Relaxed surfaces of IrPtGe2 (Pmn21)

Miller indices refer to the conventional cell with roughly a = 3.7 Å, b = 5.5 Å, c = 6.2 Å. A slab's termination, or an adsorbate's site, needn't be the most stable one. Unless it was free, the lattice is the bulk crystal's, which may come from another functional.

A (101) slab (12 Ge, 6 Ir and 6 Pt atoms), relaxed in RPBE with the first 8 atoms held:
24
Lattice="5.6158 0 0 0 7.3492 0 0 0 22.9251" pbc="T T F"
Ge 2.447 3.056 10.383
Ge 3.169 6.731 10.383
Ir 1.422 0.953 11.314
Ir 4.194 4.628 11.314
Pt 4.217 1.48 11.626
Pt 1.399 5.154 11.626
Ge 0.324 3.027 12.542
Ge 5.292 6.701 12.542
Ge 3.186 1.223 7.302
Ge 2.43 4.898 7.302
Ir 1.417 2.801 8.204
Ir 4.198 6.475 8.204
Pt 4.213 3.326 8.318
Pt 1.403 7.001 8.318
Ge 5.306 1.229 9.244
Ge 0.31 4.903 9.244
Ge 2.462 1.147 13.649
Ge 3.154 4.821 13.649
Ir 4.308 2.707 14.532
Ir 1.308 6.382 14.532
Pt 1.495 3.265 14.742
Pt 4.12 6.94 14.742
Ge 0.375 1.107 15.591
Ge 5.24 4.781 15.591

A (101) slab (12 Ge, 6 Ir and 6 Pt atoms), relaxed in RPBE with the first 12 atoms held:
24
Lattice="5.6158 0 0 0 7.3492 0 0 0 22.9251" pbc="T T F"
Ge 3.186 1.223 6.052
Ge 2.43 4.898 6.052
Ir 1.417 2.801 6.954
Ir 4.198 6.475 6.954
Pt 4.213 3.326 7.068
Pt 1.403 7.001 7.068
Ge 5.306 1.229 7.994
Ge 0.31 4.903 7.994
Ge 2.447 3.056 9.133
Ge 3.169 6.731 9.133
Ir 1.422 0.953 10.064
Ir 4.194 4.628 10.064
Pt 4.206 1.43 10.292
Pt 1.41 5.104 10.292
Ge 0.244 3.016 11.248
Ge 5.371 6.69 11.248
Ge 2.457 1.156 12.386
Ge 3.159 4.831 12.386
Ir 4.298 2.709 13.256
Ir 1.318 6.383 13.256
Pt 1.476 3.276 13.436
Pt 4.14 6.951 13.436
Ge 0.375 1.116 14.318
Ge 5.24 4.791 14.318

A (101) slab (12 Ge, 6 Ir and 6 Pt atoms), relaxed in RPBE with the first 12 atoms held:
24
Lattice="5.6158 0 0 0 7.3492 0 0 0 22.9251" pbc="T T F"
Ge 0.375 1.107 6.084
Ge 5.24 4.781 6.084
Pt 1.495 3.265 6.933
Pt 4.12 6.94 6.933
Ir 4.308 2.707 7.143
Ir 1.308 6.382 7.143
Ge 2.462 1.147 8.026
Ge 3.154 4.821 8.026
Ge 0.324 3.027 9.133
Ge 5.292 6.701 9.133
Pt 4.217 1.48 10.049
Pt 1.399 5.154 10.049
Ir 1.413 1.019 10.292
Ir 4.203 4.694 10.292
Ge 2.544 3.066 11.259
Ge 3.072 6.741 11.259
Ge 5.296 1.219 12.418
Ge 0.32 4.893 12.418
Pt 4.22 3.323 13.338
Pt 1.396 6.998 13.338
Ir 1.432 2.789 13.41
Ir 4.184 6.464 13.41
Ge 3.187 1.207 14.359
Ge 2.429 4.882 14.359

A (101) slab with H added as an adsorbate (24 Ge, 1 H, 12 Ir and 12 Pt atoms), relaxed in RPBE with the first 24 atoms held:
49
Lattice="5.6158 7.3492 0 -5.6158 7.3492 0 0 0 22.9251" pbc="T T F"
Ge -3.186 4.898 6.052
Ge 2.43 4.898 6.052
Ge -2.43 8.572 6.052
Ge 3.186 8.572 6.052
Ir 1.417 2.801 6.954
Ir -1.417 6.475 6.954
Ir 4.198 6.475 6.954
Ir 1.417 10.15 6.954
Pt -1.403 3.326 7.068
Pt -4.213 7.001 7.068
Pt 1.403 7.001 7.068
Pt -1.403 10.675 7.068
Ge -0.31 1.229 7.994
Ge 0.31 4.903 7.994
Ge -0.31 8.578 7.994
Ge 0.31 12.253 7.994
Ge -2.447 6.731 9.133
Ge 3.169 6.731 9.133
Ge -3.169 10.406 9.133
Ge 2.447 10.406 9.133
Ir -1.422 4.628 10.064
Ir -4.194 8.303 10.064
Ir 1.422 8.303 10.064
Ir -1.422 11.977 10.064
Pt 1.411 5.098 10.299
Pt -1.41 8.769 10.288
Pt 4.205 8.779 10.292
Pt 1.415 12.447 10.29
Ge 0.244 3.014 11.25
Ge -0.25 6.684 11.241
Ge 0.245 10.36 11.236
Ge -0.241 14.038 11.229
Ge -2.461 4.82 12.396
Ge 3.166 4.818 12.41
Ge -3.174 8.497 12.388
Ge 2.426 8.509 12.394
Ir 1.31 6.37 13.247
Ir -1.318 10.021 13.208
Ir -1.327 2.696 13.252
Ir -4.309 6.367 13.251
Pt 1.468 3.275 13.44
Pt -1.481 6.947 13.419
Pt 4.131 6.959 13.389
Pt 1.463 10.631 13.443
Ge 0.37 1.096 14.294
Ge -0.386 4.788 14.304
Ge 0.359 8.473 14.311
Ge -0.371 12.139 14.332
H -0.687 12.189 15.858

A (101) slab with H added as an adsorbate (24 Ge, 1 H, 12 Ir and 12 Pt atoms), relaxed in RPBE with the first 24 atoms held:
49
Lattice="5.6158 7.3492 0 -5.6158 7.3492 0 0 0 22.9251" pbc="T T F"
Ge -3.186 4.898 6.052
Ge 2.43 4.898 6.052
Ge -2.43 8.572 6.052
Ge 3.186 8.572 6.052
Ir 1.417 2.801 6.954
Ir -1.417 6.475 6.954
Ir 4.198 6.475 6.954
Ir 1.417 10.15 6.954
Pt -1.403 3.326 7.068
Pt -4.213 7.001 7.068
Pt 1.403 7.001 7.068
Pt -1.403 10.675 7.068
Ge -0.31 1.229 7.994
Ge 0.31 4.903 7.994
Ge -0.31 8.578 7.994
Ge 0.31 12.253 7.994
Ge -2.447 6.731 9.133
Ge 3.169 6.731 9.133
Ge -3.169 10.406 9.133
Ge 2.447 10.406 9.133
Ir -1.422 4.628 10.064
Ir -4.194 8.303 10.064
Ir 1.422 8.303 10.064
Ir -1.422 11.977 10.064
Pt 1.407 5.126 10.286
Pt -1.406 8.781 10.297
Pt 4.207 8.78 10.328
Pt 1.407 12.458 10.303
Ge 0.277 3.024 11.202
Ge -0.238 6.704 11.267
Ge 0.25 10.372 11.255
Ge -0.25 14.035 11.267
Ge -2.468 4.799 12.377
Ge 3.131 4.805 12.378
Ge -3.161 8.482 12.375
Ge 2.462 8.478 12.373
Ir -1.338 10.045 13.243
Ir -4.304 6.376 13.284
Ir 1.316 6.385 13.281
Pt 1.421 3.245 13.417
Ir -1.407 2.717 13.5
Pt -1.497 6.917 13.454
Pt 4.117 6.904 13.459
Pt 1.446 10.582 13.495
Ge 0.359 1.074 14.317
Ge 0.331 8.437 14.338
Ge -0.39 12.115 14.336
Ge -0.341 4.813 14.351
H 3.177 10.117 14.765

A (101) slab with S added as an adsorbate (24 Ge, 12 Ir, 12 Pt and 1 S atoms), relaxed in RPBE with the first 24 atoms held:
49
Lattice="5.6158 7.3492 0 -5.6158 7.3492 0 0 0 22.9251" pbc="T T F"
Ge 0.375 1.107 6.084
Ge -0.375 4.781 6.084
Ge 0.375 8.456 6.084
Ge -0.375 12.131 6.084
Pt 1.495 3.265 6.933
Pt -1.495 6.94 6.933
Pt 4.12 6.94 6.933
Pt 1.495 10.614 6.933
Ir -1.308 2.707 7.143
Ir -4.308 6.382 7.143
Ir 1.308 6.382 7.143
Ir -1.308 10.056 7.143
Ge -2.462 4.821 8.026
Ge 3.154 4.821 8.026
Ge -3.154 8.496 8.026
Ge 2.462 8.496 8.026
Ge 0.324 3.027 9.133
Ge -0.324 6.701 9.133
Ge 0.324 10.376 9.133
Ge -0.324 14.05 9.133
Pt 1.399 5.154 10.049
Pt -1.399 8.829 10.049
Pt 4.217 8.829 10.049
Pt 1.399 12.503 10.049
Ir -1.411 4.727 10.319
Ir -4.204 8.366 10.3
Ir 1.423 8.378 10.297
Ir -1.408 12.048 10.314
Ge 3.068 6.732 11.275
Ge -3.062 10.417 11.338
Ge 2.562 10.426 11.276
Ge -2.601 6.742 11.355
Ge -0.247 1.179 12.362
Ge 0.338 4.836 12.414
Ge -0.309 8.526 12.37
Ge 0.323 12.22 12.431
Pt -1.378 3.24 13.342
Pt 1.409 6.953 13.348
Ir -1.384 6.442 13.438
Ir 4.207 6.477 13.42
Ir 1.437 10.111 13.421
Ir 1.446 2.827 13.52
Pt -4.211 6.917 13.512
Pt -1.361 10.565 13.451
Ge -3.107 4.83 14.347
Ge 2.508 4.874 14.332
Ge 3.19 8.531 14.35
Ge -1.903 8.491 14.822
S -4.203 8.591 15.303

A (101) slab with S added as an adsorbate (24 Ge, 12 Ir, 12 Pt and 1 S atoms), relaxed in RPBE with the first 24 atoms held:
49
Lattice="5.6158 7.3492 0 -5.6158 7.3492 0 0 0 22.9251" pbc="T T F"
Ge -3.186 4.898 6.052
Ge 2.43 4.898 6.052
Ge -2.43 8.572 6.052
Ge 3.186 8.572 6.052
Ir 1.417 2.801 6.954
Ir -1.417 6.475 6.954
Ir 4.198 6.475 6.954
Ir 1.417 10.15 6.954
Pt -1.403 3.326 7.068
Pt -4.213 7.001 7.068
Pt 1.403 7.001 7.068
Pt -1.403 10.675 7.068
Ge -0.31 1.229 7.994
Ge 0.31 4.903 7.994
Ge -0.31 8.578 7.994
Ge 0.31 12.253 7.994
Ge -2.447 6.731 9.133
Ge 3.169 6.731 9.133
Ge -3.169 10.406 9.133
Ge 2.447 10.406 9.133
Ir -1.422 4.628 10.064
Ir -4.194 8.303 10.064
Ir 1.422 8.303 10.064
Ir -1.422 11.977 10.064
Pt 1.409 5.109 10.307
Pt -1.402 8.78 10.301
Pt 4.213 8.778 10.295
Pt 1.41 12.452 10.298
Ge 0.244 3.029 11.255
Ge -0.248 6.686 11.325
Ge 0.278 10.36 11.292
Ge -0.242 14.036 11.258
Ge -3.138 8.487 12.339
Ge 3.154 4.829 12.393
Ge -2.436 4.865 12.392
Ge 2.465 8.5 12.353
Ir -4.28 6.4 13.245
Ir -1.31 2.74 13.256
Ir 1.369 6.413 13.32
Ir -1.338 10.098 13.315
Pt 1.481 3.232 13.45
Pt 4.151 6.938 13.453
Pt -1.428 6.956 13.532
Pt 1.502 10.563 13.497
Ge 0.376 1.11 14.316
Ge -0.324 4.812 14.303
Ge -0.287 12.139 14.31
Ge 0.898 8.432 14.793
S -1.417 8.687 15.24

A (101) slab with S added as an adsorbate (24 Ge, 12 Ir, 12 Pt and 1 S atoms), relaxed in RPBE with the first 24 atoms held:
49
Lattice="5.6158 7.3492 0 -5.6158 7.3492 0 0 0 22.9251" pbc="T T F"
Ge -3.186 4.898 6.052
Ge 2.43 4.898 6.052
Ge -2.43 8.572 6.052
Ge 3.186 8.572 6.052
Ir 1.417 2.801 6.954
Ir -1.417 6.475 6.954
Ir 4.198 6.475 6.954
Ir 1.417 10.15 6.954
Pt -1.403 3.326 7.068
Pt -4.213 7.001 7.068
Pt 1.403 7.001 7.068
Pt -1.403 10.675 7.068
Ge -0.31 1.229 7.994
Ge 0.31 4.903 7.994
Ge -0.31 8.578 7.994
Ge 0.31 12.253 7.994
Ge -2.447 6.731 9.133
Ge 3.169 6.731 9.133
Ge -3.169 10.406 9.133
Ge 2.447 10.406 9.133
Ir -1.422 4.628 10.064
Ir -4.194 8.303 10.064
Ir 1.422 8.303 10.064
Ir -1.422 11.977 10.064
Pt 1.404 5.104 10.316
Pt -1.403 8.771 10.313
Pt 4.219 8.774 10.298
Pt 1.394 12.461 10.307
Ge -0.307 6.672 11.242
Ge 0.271 3.008 11.256
Ge 0.221 10.382 11.273
Ge -0.269 14.047 11.335
Ge 2.51 8.516 12.317
Ge 3.218 4.749 12.352
Ge -2.436 4.859 12.387
Ge -3.107 8.489 12.406
Ir 1.414 6.299 13.097
Ir -1.294 2.734 13.218
Ir -4.273 6.374 13.268
Ir -1.29 10.088 13.35
Pt 1.511 10.599 13.43
Pt 1.49 3.24 13.469
Pt -1.391 6.966 13.51
Pt 4.129 6.977 13.651
Ge -0.372 4.779 14.345
Ge 0.436 1.106 14.38
Ge 0.469 8.453 14.388
Ge -0.305 12.14 14.358
S 2.223 7.053 15.254

A (101) slab with S added as an adsorbate (24 Ge, 12 Ir, 12 Pt and 1 S atoms), relaxed in RPBE with the first 24 atoms held:
49
Lattice="5.6158 7.3492 0 -5.6158 7.3492 0 0 0 22.9251" pbc="T T F"
Ge 0.375 1.107 6.084
Ge -0.375 4.781 6.084
Ge 0.375 8.456 6.084
Ge -0.375 12.131 6.084
Pt 1.495 3.265 6.933
Pt -1.495 6.94 6.933
Pt 4.12 6.94 6.933
Pt 1.495 10.614 6.933
Ir -1.308 2.707 7.143
Ir -4.308 6.382 7.143
Ir 1.308 6.382 7.143
Ir -1.308 10.056 7.143
Ge -2.462 4.821 8.026
Ge 3.154 4.821 8.026
Ge -3.154 8.496 8.026
Ge 2.462 8.496 8.026
Ge 0.324 3.027 9.133
Ge -0.324 6.701 9.133
Ge 0.324 10.376 9.133
Ge -0.324 14.05 9.133
Pt 1.399 5.154 10.049
Pt -1.399 8.829 10.049
Pt 4.217 8.829 10.049
Pt 1.399 12.503 10.049
Ir -1.408 4.713 10.33
Ir -4.202 8.374 10.305
Ir 1.415 8.374 10.301
Ir -1.414 12.046 10.296
Ge 3.073 6.741 11.263
Ge -2.549 6.756 11.301
Ge -3.069 10.415 11.267
Ge 2.549 10.42 11.251
Ge -0.304 1.197 12.41
Ge 0.334 4.862 12.419
Ge -0.346 8.533 12.418
Ge 0.324 12.228 12.411
Pt -1.395 3.278 13.346
Pt 1.417 6.978 13.317
Pt -1.396 10.643 13.33
Ir 1.421 2.795 13.429
Ir 4.202 6.442 13.407
Pt -4.204 6.994 13.367
Ir 1.433 10.115 13.388
Ir -1.386 6.397 13.453
Ge -3.189 4.857 14.328
Ge 2.454 4.874 14.336
Ge 3.193 8.531 14.341
Ge -2.524 8.601 14.46
S -1.162 7.426 15.715

A (101) slab (24 Ge, 12 Ir and 12 Pt atoms), relaxed in RPBE with the first 24 atoms held:
48
Lattice="5.6158 7.3492 0 -5.6158 7.3492 0 0 0 22.9251" pbc="T T F"
Ge -3.186 4.898 6.052
Ge 2.43 4.898 6.052
Ge -2.43 8.572 6.052
Ge 3.186 8.572 6.052
Ir 1.417 2.801 6.954
Ir -1.417 6.475 6.954
Ir 4.198 6.475 6.954
Ir 1.417 10.15 6.954
Pt -1.403 3.326 7.068
Pt -4.213 7.001 7.068
Pt 1.403 7.001 7.068
Pt -1.403 10.675 7.068
Ge -0.31 1.229 7.994
Ge 0.31 4.903 7.994
Ge -0.31 8.578 7.994
Ge 0.31 12.253 7.994
Ge -2.447 6.731 9.133
Ge 3.169 6.731 9.133
Ge -3.169 10.406 9.133
Ge 2.447 10.406 9.133
Ir -1.422 4.628 10.064
Ir -4.194 8.303 10.064
Ir 1.422 8.303 10.064
Ir -1.422 11.977 10.064
Pt 1.409 5.099 10.296
Pt -1.409 8.774 10.296
Pt 4.207 8.774 10.297
Pt 1.409 12.448 10.297
Ge 0.24 3.015 11.257
Ge -0.24 6.69 11.255
Ge 0.241 10.364 11.255
Ge -0.24 14.039 11.256
Ge -2.458 4.819 12.386
Ge 3.157 4.819 12.384
Ge -3.158 8.494 12.384
Ge 2.459 8.493 12.385
Ir -1.32 2.699 13.272
Ir -4.296 6.375 13.268
Ir 1.32 6.373 13.269
Ir -1.32 10.047 13.267
Pt 1.478 3.266 13.443
Pt -1.479 6.941 13.443
Pt 4.138 6.938 13.444
Pt 1.477 10.614 13.444
Ge 0.375 1.105 14.318
Ge -0.375 4.78 14.317
Ge 0.376 8.453 14.314
Ge -0.375 12.127 14.315

A (101) slab (24 Ge, 12 Ir and 12 Pt atoms), relaxed in RPBE with the first 24 atoms held:
48
Lattice="5.6158 7.3492 0 -5.6158 7.3492 0 0 0 22.9251" pbc="T T F"
Ge 0.375 1.107 6.084
Ge -0.375 4.781 6.084
Ge 0.375 8.456 6.084
Ge -0.375 12.131 6.084
Pt 1.495 3.265 6.933
Pt -1.495 6.94 6.933
Pt 4.12 6.94 6.933
Pt 1.495 10.614 6.933
Ir -1.308 2.707 7.143
Ir -4.308 6.382 7.143
Ir 1.308 6.382 7.143
Ir -1.308 10.056 7.143
Ge -2.462 4.821 8.026
Ge 3.154 4.821 8.026
Ge -3.154 8.496 8.026
Ge 2.462 8.496 8.026
Ge 0.324 3.027 9.133
Ge -0.324 6.701 9.133
Ge 0.324 10.376 9.133
Ge -0.324 14.05 9.133
Pt 1.399 5.154 10.049
Pt -1.399 8.829 10.049
Pt 4.217 8.829 10.049
Pt 1.399 12.503 10.049
Ir -1.413 4.697 10.297
Ir -4.202 8.371 10.297
Ir 1.413 8.371 10.297
Ir -1.413 12.046 10.297
Ge -2.545 6.742 11.264
Ge 3.07 6.742 11.263
Ge -3.07 10.417 11.264
Ge 2.545 10.417 11.263
Ge -0.319 1.218 12.417
Ge 0.32 4.892 12.419
Ge -0.317 8.568 12.418
Ge 0.32 12.244 12.419
Pt -1.392 3.322 13.346
Pt -4.223 6.999 13.348
Pt 1.393 6.996 13.348
Pt -1.392 10.672 13.346
Ir 1.433 2.786 13.414
Ir -1.431 6.463 13.413
Ir 4.184 6.463 13.413
Ir 1.433 10.138 13.412
Ge -3.183 4.881 14.355
Ge 2.432 4.879 14.355
Ge -2.429 8.555 14.353
Ge 3.184 8.555 14.356
